Relaxed structures from a DFT study of B on C's site next to B on Si's site in SiC (F-43m)

They can include metastable forms and reference structures, such as a clean host or a free molecule. Learned potentials proposed many of the starting structures, and made any amorphous part.

A periodic cell (B2C127Si127, charge +1, net moment 1 μB), relaxed in r2SCAN:
256
Lattice="-8.7134 8.7134 8.7134 8.7134 -8.7134 8.7134 8.7134 8.7134 -8.7134" pbc="T T T"
Si 8.715 6.552 -6.539
C 5.445 7.624 -5.446
Si 4.358 4.359 -4.359
Si 8.718 4.362 -4.361
Si 6.538 6.538 -4.361
C 3.268 3.269 -3.267
C 7.629 3.275 -3.271
C 11.982 3.269 -3.267
C 5.45 5.447 -3.272
C 9.803 5.448 -3.267
C 3.266 7.624 -3.268
C 7.625 7.624 -3.267
C 5.446 9.801 -3.268
Si 4.359 2.183 -2.179
Si 8.72 2.19 -2.18
Si 13.07 2.178 -2.176
Si 2.179 4.358 -2.178
Si 6.537 4.359 -2.18
Si 10.893 4.359 -2.176
Si 4.358 6.535 -2.181
Si 8.713 6.535 -2.177
Si 6.534 8.71 -2.179
Si 4.351 10.88 -2.181
C 3.267 1.098 -1.088
C 7.637 1.104 -1.089
C 11.98 1.091 -1.088
C 1.088 3.27 -1.088
C 5.446 3.27 -1.09
C 9.806 3.273 -1.088
C 3.268 5.447 -1.091
C 7.624 5.447 -1.088
C 5.446 7.624 -1.089
C 3.264 9.801 -1.088
Si 0.003 -0.003 0.018
Si 8.716 0.004 -0.001
Si 13.067 0.001 0
Si 2.177 2.185 0.001
Si 6.527 2.173 -0.002
Si 10.891 2.181 0.001
Si -0.001 4.359 0
Si 4.356 4.357 -0.001
Si 8.711 4.355 0.001
Si 2.178 6.535 -0.001
Si 6.535 6.534 0
Si 4.356 8.708 0
Si 2.171 10.882 -0.001
Si 0.014 13.104 -0.009
Si 4.412 13.01 0.083
C 1.167 14.256 1.007
C 7.626 -1.087 1.089
C 16.333 -1.086 1.091
C 1.086 1.094 1.091
C 5.426 1.074 1.085
C 9.803 1.09 1.09
C 14.158 1.09 1.09
C -1.09 3.269 1.09
C 3.266 3.27 1.089
C 7.617 3.264 1.089
C 11.98 3.269 1.092
C 1.09 5.447 1.088
C 5.444 5.447 1.089
C 9.801 5.445 1.091
C -1.09 7.624 1.09
C 3.268 7.624 1.091
C 7.624 7.624 1.091
C 1.087 9.8 1.09
C 5.445 9.801 1.092
C -1.074 12.001 1.085
C 3.259 11.967 1.107
Si 8.715 -2.178 2.178
Si 13.068 -2.179 2.178
Si 2.161 -0.002 2.174
Si 6.524 -0.005 2.173
Si 10.889 -0.003 2.175
Si 15.243 0.003 2.181
Si -0.004 2.184 2.181
Si 4.352 2.175 2.173
Si 8.706 2.174 2.175
Si 13.068 2.179 2.179
Si -2.18 4.358 2.179
Si 2.178 4.359 2.178
Si 6.528 4.353 2.175
Si 10.89 4.356 2.179
Si 0.003 6.537 2.175
Si 4.358 6.534 2.182
Si 8.714 6.533 2.18
Si -2.174 8.721 2.175
Si 2.177 8.711 2.179
Si 6.54 8.707 2.186
Si 0.004 10.902 2.173
Si 4.361 10.875 2.197
Si 2.184 13.11 2.161
C 5.424 -1.094 3.248
C 1.093 12.003 3.248
C 3.266 -3.266 3.273
C 7.627 -3.266 3.272
C 11.98 -3.267 3.268
C 1.087 -1.087 3.27
C 9.801 -1.09 3.267
C -1.09 1.09 3.268
C 3.264 1.079 3.256
C 7.616 1.085 3.263
C 11.98 1.085 3.264
C -3.269 3.269 3.27
C 1.089 3.268 3.267
C 5.44 3.264 3.264
C 9.796 3.265 3.266
C -1.085 5.446 3.264
C 3.267 5.447 3.268
C 7.616 5.446 3.263
C -3.265 7.631 3.266
C 1.09 7.625 3.267
C 5.45 7.624 3.275
C -1.085 9.811 3.263
C 3.266 9.798 3.273
C -3.264 11.987 3.264
C -1.079 14.162 3.256
Si 6.522 -2.18 4.35
Si 10.879 2.162 4.344
Si 8.694 4.348 4.346
Si -2.162 6.548 4.344
Si 2.179 10.904 4.35
Si 4.355 -4.356 4.361
Si 8.716 -4.36 4.363
Si 2.176 -2.177 4.362
Si 10.891 -2.179 4.356
Si -0.003 0.003 4.361
Si 4.351 -0.005 4.352
Si 8.704 -0.006 4.352
Si 13.068 -0.003 4.356
Si -2.18 2.18 4.358
Si 2.175 2.175 4.353
Si 6.525 2.172 4.352
Si 0.002 4.358 4.356
Si 4.355 4.356 4.355
Si 2.178 6.536 4.357
Si 6.542 6.532 4.368
Si 0.005 8.722 4.352
Si 4.359 8.71 4.364
Si -2.172 10.901 4.352
C 5.444 -3.269 5.446
C 9.802 -3.266 5.447
C 3.265 -1.09 5.447
C 7.614 -1.092 5.44
C 1.089 1.089 5.446
C 5.439 1.084 5.442
C 9.794 1.084 5.444
C -1.088 3.268 5.446
C 3.266 3.264 5.442
C 7.615 3.262 5.443
C 11.981 3.251 5.433
C -3.25 5.447 5.432
C 1.089 5.447 5.446
C 5.444 5.445 5.446
C 9.776 5.447 5.432
C -1.084 7.633 5.444
C 3.266 7.624 5.448
C -3.262 9.813 5.443
C 1.091 9.813 5.44
C 7.626 -5.448 5.45
C 7.641 7.62 5.468
C 5.448 9.8 5.45
Si 8.718 -6.539 6.541
Si 6.535 -4.357 6.537
Si 4.354 -2.18 6.537
Si 8.708 -2.179 6.533
Si 2.179 0 6.537
Si 6.523 -0.007 6.534
Si 10.887 -0.005 6.533
Si 0.003 2.179 6.534
Si 4.354 2.176 6.534
Si 8.685 2.155 6.534
Si 10.803 4.285 6.501
Si -2.168 4.363 6.532
Si 2.178 4.355 6.533
Si 6.53 4.355 6.534
Si 0.004 6.54 6.533
Si 4.355 6.535 6.536
Si -4.288 6.624 6.5
Si -2.156 8.741 6.533
Si 2.178 8.719 6.533
Si 6.538 8.709 6.541
Si 8.732 6.525 6.576
Si -6.524 8.695 6.575
B -5.361 5.365 7.504
C 5.449 -5.449 7.626
C 3.268 -3.268 7.626
C 7.622 -3.267 7.625
C 1.089 -1.09 7.625
C 5.44 -1.092 7.626
C 9.799 -1.09 7.623
C -1.088 1.087 7.622
C 3.266 1.089 7.625
C 7.609 1.077 7.625
C 9.762 3.235 7.628
C -3.262 3.261 7.615
C 1.088 3.268 7.625
C 5.444 3.267 7.623
C -1.089 5.449 7.625
C 3.266 5.445 7.623
C 7.615 5.446 7.625
C 1.089 7.627 7.623
C 5.444 7.625 7.625
C -3.235 7.666 7.627
C -7.544 7.544 7.721
Si 6.537 -6.538 8.718
Si 4.357 -4.357 8.716
Si 2.179 -2.179 8.716
Si 6.533 -2.178 8.714
Si 0.003 -0.003 8.717
Si 4.358 0.003 8.714
Si 8.709 -0.003 8.713
Si -2.164 2.163 8.725
Si 2.179 2.179 8.714
Si 6.54 2.186 8.712
Si 0.004 4.358 8.714
Si 4.356 4.358 8.712
Si -2.17 6.542 8.711
Si 2.178 6.535 8.712
Si 6.529 6.536 8.714
Si -4.391 8.699 8.704
B -6.777 6.776 8.962
C -5.543 7.546 9.72
C 5.445 -3.267 9.805
C 3.268 -1.088 9.805
C 1.089 1.089 9.804
C 5.45 1.097 9.802
C -1.089 3.268 9.805
C 3.266 3.27 9.802
C 1.089 5.445 9.804
C 5.444 5.447 9.802
C -3.256 5.454 9.819
C 3.266 7.623 9.801
Si 4.357 -2.176 10.893
Si 2.181 0 10.894
Si 0.006 2.173 10.899
Si 4.36 2.186 10.888
Si -2.164 4.351 10.91
Si 2.179 4.355 10.895
Si 6.538 4.361 10.887
Si -4.397 6.529 10.874
C 3.266 -3.266 11.985
C 1.09 -1.09 11.985
C -1.086 1.086 11.988
C 3.267 1.098 11.976
C -3.267 3.267 11.984
C 1.089 3.263 11.988
Si 4.354 -4.353 13.069
Si 2.182 -2.181 13.076
Si 0.007 -0.007 13.084
Si 4.365 0.021 13.058
Si -2.174 2.174 13.079
Si 2.181 2.171 13.081
C 3.267 -1.06 14.143
C 1.094 1.072 14.181
C -1.079 1.079 16.34

A periodic cell (B2C127Si127), relaxed in r2SCAN:
256
Lattice="-8.7134 8.7134 8.7134 8.7134 -8.7134 8.7134 8.7134 8.7134 -8.7134" pbc="T T T"
Si 6.532 8.715 -6.533
C 5.444 7.625 -5.446
C 9.769 7.625 -5.421
C 7.615 9.807 -5.441
Si 6.542 6.537 -4.366
Si 10.89 6.534 -4.36
Si 4.355 8.714 -4.354
Si 6.528 10.896 -4.352
Si 8.694 8.714 -4.343
C 11.981 3.256 -3.258
C 5.45 5.447 -3.276
C 9.802 5.446 -3.267
C 3.266 7.623 -3.268
C 7.612 7.625 -3.258
C 5.439 9.806 -3.263
C 3.264 11.992 -3.256
Si 2.178 4.356 -2.179
Si 6.538 4.36 -2.184
Si 10.892 4.355 -2.179
Si 4.358 6.534 -2.181
Si 8.711 6.536 -2.179
Si 2.178 8.712 -2.177
Si 6.527 8.715 -2.173
Si 4.353 10.896 -2.172
C 11.979 1.085 -1.086
C 1.089 3.267 -1.089
C 5.448 3.271 -1.096
C 9.803 3.268 -1.09
C 14.164 3.259 -1.087
C 3.268 5.445 -1.09
C 7.624 5.447 -1.09
C 1.091 7.623 -1.087
C 5.442 7.623 -1.086
C 3.266 9.801 -1.088
C 7.615 9.808 -1.087
C 5.424 11.999 -1.084
C 3.17 14.239 -1.009
C 1.168 16.24 -1.009
B 1.93 15.001 -0.247
Si 8.711 0.001 -0.002
Si 13.068 -0.001 0.002
Si 2.177 2.174 -0.001
Si 6.545 2.189 -0.008
Si 10.89 2.178 0
Si 15.256 2.169 0.003
Si -0.002 4.356 0.001
Si 4.357 4.355 -0.002
Si 8.716 4.36 -0.002
Si 2.179 6.533 0.002
Si 6.534 6.534 0
Si 0 8.712 0.001
Si 4.355 8.712 0.002
Si 2.178 10.888 0.001
Si 6.525 10.9 0.003
Si 4.321 13.092 0.012
Si 0.021 17.392 0.012
C 1.168 14.239 0.992
C 11.979 -1.087 1.091
C 16.33 -1.089 1.09
C 1.055 1.113 1.09
C 5.463 1.107 1.09
C 9.801 1.089 1.089
C 14.158 1.089 1.091
C 3.266 3.265 1.088
C 7.629 3.273 1.089
C 11.98 3.267 1.089
C 1.087 5.445 1.091
C 5.445 5.444 1.089
C 9.804 5.448 1.088
C -1.09 7.623 1.089
C 3.269 7.623 1.091
C 7.623 7.624 1.089
C 1.089 9.801 1.088
C 5.445 9.802 1.091
C -1.079 11.992 1.087
C 3.267 11.974 1.09
B 3.385 -0.971 1.208
Si 2.19 13.092 2.144
Si 0.021 15.26 2.144
Si 8.711 -2.181 2.179
Si 13.068 -2.177 2.178
Si 2.101 0.04 2.218
Si 6.534 -0.002 2.177
Si 10.889 0.002 2.181
Si -0.02 2.192 2.179
Si 4.354 2.178 2.177
Si 8.713 2.178 2.178
Si 13.069 2.18 2.18
Si 2.176 4.355 2.179
Si 6.534 4.357 2.178
Si 10.892 4.357 2.177
Si -0.004 6.534 2.181
Si 4.358 6.533 2.181
Si 8.714 6.536 2.177
Si -2.177 8.714 2.178
Si 2.18 8.712 2.178
Si 6.536 8.712 2.18
Si 0.005 10.897 2.175
Si 4.358 10.89 2.18
Si -2.174 13.076 2.175
C 1.093 11.999 3.247
C -1.072 14.164 3.247
C 11.979 -3.265 3.264
C 5.463 -1.089 3.286
C 9.801 -1.089 3.268
C 3.268 1.107 3.286
C 7.624 1.089 3.268
C 11.979 1.093 3.272
C 1.082 3.271 3.271
C 5.445 3.268 3.268
C 9.802 3.268 3.267
C 14.153 3.272 3.272
C -1.098 5.447 3.273
C 3.267 5.444 3.268
C 7.624 5.446 3.267
C -3.269 7.625 3.267
C 1.091 7.623 3.264
C 5.449 7.623 3.272
C -1.086 9.806 3.262
C 3.268 9.802 3.268
C 7.628 9.797 3.272
C 5.45 11.972 3.273
C 3.268 14.126 3.292
Si 0.004 8.715 4.349
Si 2.18 10.9 4.348
Si 0.005 13.076 4.347
Si 6.545 -2.187 4.368
Si 10.89 -2.179 4.356
Si 4.354 -0.002 4.357
Si 8.713 -0.001 4.357
Si 2.17 2.189 4.368
Si 6.533 2.177 4.356
Si 10.888 2.182 4.361
Si -4.361 4.362 4.362
Si -0.007 4.36 4.361
Si 4.355 4.357 4.357
Si 8.711 4.355 4.353
Si -2.188 6.537 4.365
Si 2.177 6.534 4.356
Si 6.539 6.532 4.361
Si -4.356 8.715 4.355
Si 4.357 8.712 4.359
Si -2.175 10.896 4.35
Si 6.539 10.885 4.361
Si 4.356 13.051 4.371
C 11.981 -5.437 5.435
C 5.448 -3.275 5.45
C 9.803 -3.268 5.447
C 3.266 -1.091 5.444
C 1.082 1.092 5.45
C 5.445 1.089 5.447
C 9.802 1.089 5.447
C 7.623 3.267 5.446
C 1.088 5.446 5.447
C 5.445 5.446 5.447
C 9.8 5.444 5.443
C -1.081 7.625 5.435
C 3.266 7.624 5.446
C -3.263 9.807 5.438
C 1.09 9.808 5.438
C -1.085 11.986 5.438
C 7.629 -1.09 5.452
C -1.098 3.272 5.451
C 3.266 3.273 5.452
C -3.289 5.451 5.464
C 7.635 7.622 5.457
C 5.449 9.797 5.451
Si 6.538 -4.363 6.538
Si 4.357 -2.181 6.534
Si 8.716 -2.18 6.539
Si 2.176 0.001 6.534
Si 6.534 -0.001 6.536
Si -0.007 2.182 6.538
Si 4.355 2.178 6.536
Si 8.711 2.175 6.534
Si -2.189 4.363 6.541
Si 2.176 4.36 6.539
Si 6.531 4.355 6.534
Si 10.878 4.362 6.541
Si -0.001 6.536 6.534
Si 4.354 6.536 6.536
Si 8.719 6.522 6.541
Si -2.166 8.714 6.516
Si 2.177 8.715 6.533
Si 6.539 8.71 6.541
Si -4.357 10.905 6.516
Si 0.002 10.895 6.529
Si 4.357 10.884 6.54
Si -4.392 6.547 6.557
Si -6.524 8.679 6.557
C 3.268 -3.269 7.623
C 7.624 -3.268 7.625
C 1.087 -1.088 7.623
C 5.445 -1.089 7.623
C 3.267 1.089 7.623
C 7.624 1.089 7.625
C 1.088 3.268 7.625
C 5.445 3.268 7.625
C 9.8 3.264 7.623
C -1.09 5.446 7.625
C 3.266 5.448 7.627
C 7.62 5.444 7.623
C -3.244 7.625 7.591
C 1.087 7.626 7.623
C 5.444 7.623 7.626
C -5.446 9.827 7.591
C -1.086 9.805 7.618
C 7.642 9.781 7.629
Si -4.318 8.753 8.637
Si 4.358 -4.36 8.713
Si 2.179 -2.177 8.712
Si 6.534 -2.179 8.713
Si -0.004 0.002 8.713
Si 4.358 0.002 8.712
Si 2.177 2.178 8.713
Si 6.539 2.182 8.711
Si -0.001 4.355 8.715
Si 4.354 4.357 8.715
Si 8.719 4.362 8.7
Si -2.183 6.534 8.713
Si 2.176 6.537 8.715
Si 6.531 6.536 8.714
C 7.612 -5.437 9.804
C 5.442 -3.265 9.802
C 3.269 -1.087 9.802
C 1.091 1.085 9.802
C 5.449 1.093 9.802
C -1.081 3.256 9.804
C 3.266 3.267 9.803
C -3.244 5.412 9.804
C 1.087 5.444 9.804
C 5.444 5.447 9.802
C -1.092 7.623 9.802
Si 6.527 -4.352 10.894
Si 4.355 -2.177 10.891
Si 2.18 -0.001 10.891
Si 0.004 2.17 10.894
Si 4.357 2.18 10.891
Si -2.166 4.338 10.893
Si 2.177 4.354 10.894
Si -4.318 6.458 10.932
C 3.266 -3.267 11.98
C 1.089 -1.09 11.98
C 3.268 1.089 11.98
C 1.09 3.259 11.987
C 5.449 3.272 11.975
C -1.086 5.439 11.984
Si 2.178 -2.178 13.067
Si 0.005 -0.004 13.075
Si 2.18 2.169 13.079
Si 0.002 4.35 13.074
Si 4.357 4.362 13.063
C 3.267 -1.089 14.153
C 1.093 1.068 14.178
C -1.085 3.26 14.164
Si 0.005 2.168 15.255

A periodic cell (B2C127Si127, charge -1, net moment 1 μB), relaxed in r2SCAN:
256
Lattice="-8.7134 8.7134 8.7134 8.7134 -8.7134 8.7134 8.7134 8.7134 -8.7134" pbc="T T T"
C 7.622 7.625 -7.623
Si 6.539 8.712 -6.536
C 5.445 7.625 -5.446
C 9.773 7.627 -5.421
C 7.617 9.807 -5.441
Si 6.543 6.536 -4.365
Si 10.889 6.534 -4.365
Si 4.356 8.714 -4.356
Si 6.53 10.894 -4.354
Si 8.702 8.711 -4.35
C 7.626 3.271 -3.272
C 11.981 3.258 -3.259
C 5.449 5.447 -3.273
C 9.801 5.445 -3.266
C 3.266 7.624 -3.268
C 7.613 7.626 -3.259
C 5.44 9.805 -3.264
C 3.262 11.99 -3.258
Si 8.713 2.18 -2.181
Si 6.536 4.357 -2.181
Si 10.891 4.356 -2.18
Si 4.357 6.534 -2.18
Si 8.711 6.535 -2.18
Si 2.178 8.714 -2.177
Si 6.528 8.714 -2.175
Si 4.352 10.899 -2.174
Si 2.175 13.09 -2.158
C 11.979 1.086 -1.086
C 5.447 3.27 -1.094
C 9.802 3.268 -1.089
C 14.162 3.261 -1.087
C 3.267 5.445 -1.09
C 7.623 5.446 -1.089
C 1.089 7.624 -1.087
C 5.441 7.624 -1.086
C 3.265 9.803 -1.088
C 7.617 9.807 -1.087
C 5.428 11.995 -1.085
C 3.185 14.223 -1.025
C 1.151 16.257 -1.025
B 2.04 15.112 -0.136
Si 8.708 0 0
Si 13.07 -0.001 0.002
Si 2.176 2.169 -0.001
Si 6.534 2.178 -0.002
Si 10.89 2.177 0.001
Si 4.355 4.352 0
Si 8.713 4.357 0
Si 2.178 6.533 0.001
Si 6.533 6.534 0.001
Si 0 8.714 0.001
Si 4.354 8.715 0.002
Si 2.178 10.897 0.001
Si 0.018 13.09 -0.001
C 1.151 14.223 1.009
C 11.979 -1.088 1.091
C 1.06 1.113 1.092
C 5.452 1.096 1.084
C 9.8 1.089 1.09
C 14.159 1.088 1.091
C 3.265 3.265 1.088
C 7.626 3.27 1.088
C 11.98 3.267 1.089
C 1.087 5.445 1.091
C 5.444 5.445 1.09
C 9.803 5.447 1.089
C -1.091 7.624 1.089
C 3.267 7.623 1.091
C 7.623 7.624 1.089
C 1.089 9.803 1.088
C 5.444 9.803 1.091
C -1.082 11.99 1.086
C 3.267 11.98 1.09
Si 2.182 13.102 2.147
Si 0.031 15.253 2.147
Si 8.708 -2.179 2.179
Si 13.07 -2.177 2.178
Si 2.138 -0.001 2.178
Si 6.523 -0.004 2.175
Si 10.889 0.001 2.18
Si -0.012 2.185 2.176
Si 4.351 2.167 2.175
Si 8.71 2.178 2.179
Si 13.07 2.179 2.18
Si 2.176 4.352 2.179
Si 6.533 4.354 2.179
Si 10.891 4.357 2.18
Si -0.003 6.534 2.181
Si 4.357 6.533 2.18
Si 8.713 6.535 2.18
Si -2.179 8.714 2.18
Si 2.178 8.715 2.178
Si 6.535 8.714 2.18
Si 0.003 10.899 2.175
Si 4.355 10.897 2.178
Si -2.172 13.074 2.175
C 11.979 -3.265 3.265
C 5.452 -1.094 3.275
C 9.8 -1.089 3.268
C 3.261 1.096 3.275
C 7.621 1.088 3.267
C 11.979 1.092 3.271
C 1.083 3.27 3.27
C 5.443 3.266 3.267
C 9.801 3.268 3.268
C 14.154 3.271 3.271
C -1.097 5.447 3.272
C 3.266 5.445 3.268
C 7.623 5.445 3.268
C -3.27 7.625 3.268
C 1.091 7.624 3.265
C 5.447 7.623 3.271
C -1.087 9.805 3.263
C 3.267 9.803 3.267
C 7.626 9.798 3.271
C 1.091 11.995 3.252
C 5.449 11.975 3.272
C 3.269 14.131 3.292
C -1.076 14.163 3.252
Si 4.351 -0.004 4.346
Si 2.178 10.901 4.349
Si 0.003 13.075 4.348
Si 8.713 -4.36 4.359
Si 6.534 -2.181 4.357
Si 10.89 -2.178 4.356
Si 8.71 0 4.357
Si 2.175 2.178 4.357
Si 6.532 2.177 4.355
Si 10.89 2.184 4.363
Si -4.361 4.361 4.365
Si -0.005 4.357 4.359
Si 4.356 4.354 4.357
Si 8.713 4.358 4.359
Si -2.188 6.536 4.366
Si 2.177 6.534 4.356
Si 6.539 6.534 4.363
Si -4.359 8.712 4.362
Si 0.002 8.714 4.351
Si 4.357 8.714 4.358
Si -2.177 10.894 4.353
Si 6.536 10.888 4.359
Si 4.353 13.06 4.364
C 7.626 -5.451 5.45
C 11.981 -5.437 5.437
C 5.447 -3.273 5.449
C 9.802 -3.267 5.446
C 3.265 -1.09 5.444
C 7.626 -1.09 5.449
C 1.083 1.091 5.449
C 5.443 1.088 5.445
C 9.801 1.089 5.447
C -1.096 3.271 5.45
C 3.265 3.27 5.449
C 7.623 3.267 5.446
C 1.088 5.446 5.446
C 5.445 5.445 5.447
C 9.8 5.445 5.446
C -5.447 7.625 5.446
C -1.082 7.626 5.437
C 3.266 7.624 5.446
C -3.265 9.807 5.44
C 1.089 9.807 5.44
C 5.448 9.798 5.45
C -3.285 5.449 5.461
C 7.632 7.62 5.455
Si 6.536 -4.36 6.536
Si 10.891 -4.358 6.534
Si 4.355 -2.179 6.531
Si 8.713 -2.179 6.536
Si 2.176 0 6.531
Si 6.533 0 6.533
Si -0.005 2.18 6.536
Si 4.356 2.178 6.533
Si 8.713 2.181 6.537
Si -2.189 4.361 6.54
Si 2.177 4.357 6.536
Si 6.536 4.358 6.537
Si -0.003 6.535 6.534
Si 4.356 6.535 6.536
Si -2.173 8.711 6.525
Si 2.176 8.715 6.533
Si 6.541 8.71 6.54
Si -4.36 10.898 6.525
Si 4.357 10.886 6.539
Si -4.39 6.54 6.568
Si 8.732 6.533 6.555
Si -6.531 8.682 6.568
C 9.801 -5.445 7.624
C 3.267 -3.269 7.624
C 7.623 -3.267 7.625
C 1.087 -1.088 7.624
C 5.444 -1.089 7.624
C 3.266 1.089 7.624
C 7.623 1.089 7.624
C 1.088 3.268 7.625
C 5.445 3.268 7.624
C 9.8 3.267 7.624
C -1.089 5.445 7.624
C 3.266 5.447 7.626
C 7.622 5.445 7.624
C -3.245 7.627 7.596
C 1.087 7.625 7.624
C 5.445 7.623 7.626
C -5.445 9.827 7.596
C -1.088 9.805 7.62
C 7.637 9.786 7.628
Si 6.543 -6.544 8.715
Si 4.357 -4.359 8.713
Si 8.711 -4.359 8.714
Si 2.178 -2.178 8.712
Si 6.533 -2.178 8.713
Si -0.003 0.002 8.713
Si 4.357 0.001 8.712
Si -2.188 2.187 8.715
Si 2.177 2.177 8.713
Si 6.539 2.184 8.713
Si -4.39 4.389 8.719
Si -0.003 4.356 8.714
Si 4.356 4.357 8.714
Si -2.189 6.534 8.713
Si 2.176 6.536 8.715
Si 6.539 6.536 8.715
Si -8.682 8.682 8.719
Si -4.358 8.713 8.675
C 7.613 -5.437 9.805
C 5.441 -3.265 9.803
C 3.267 -1.088 9.802
C 1.091 1.086 9.803
C 5.447 1.092 9.802
C -1.082 3.258 9.804
C 3.266 3.267 9.803
C -3.245 5.418 9.805
C 1.087 5.445 9.804
C 5.445 5.447 9.802
B -5.482 7.589 9.768
C -1.093 7.623 9.802
Si 6.528 -4.354 10.893
Si 4.354 -2.177 10.893
Si 2.178 -0.001 10.893
Si 0.002 2.173 10.893
Si 4.357 2.179 10.893
Si -2.173 4.346 10.89
Si 2.176 4.355 10.894
Si -4.358 6.496 10.892
C 3.265 -3.267 11.982
C 1.089 -1.09 11.982
C 3.267 1.088 11.982
C 1.089 3.261 11.986
C 5.448 3.271 11.977
C -1.088 5.441 11.983
Si 2.178 -2.178 13.076
Si 0.003 -0.004 13.078
Si 2.178 2.17 13.08
Si 4.357 4.36 13.065
C 1.091 1.073 14.174
Si 0.003 2.169 15.254
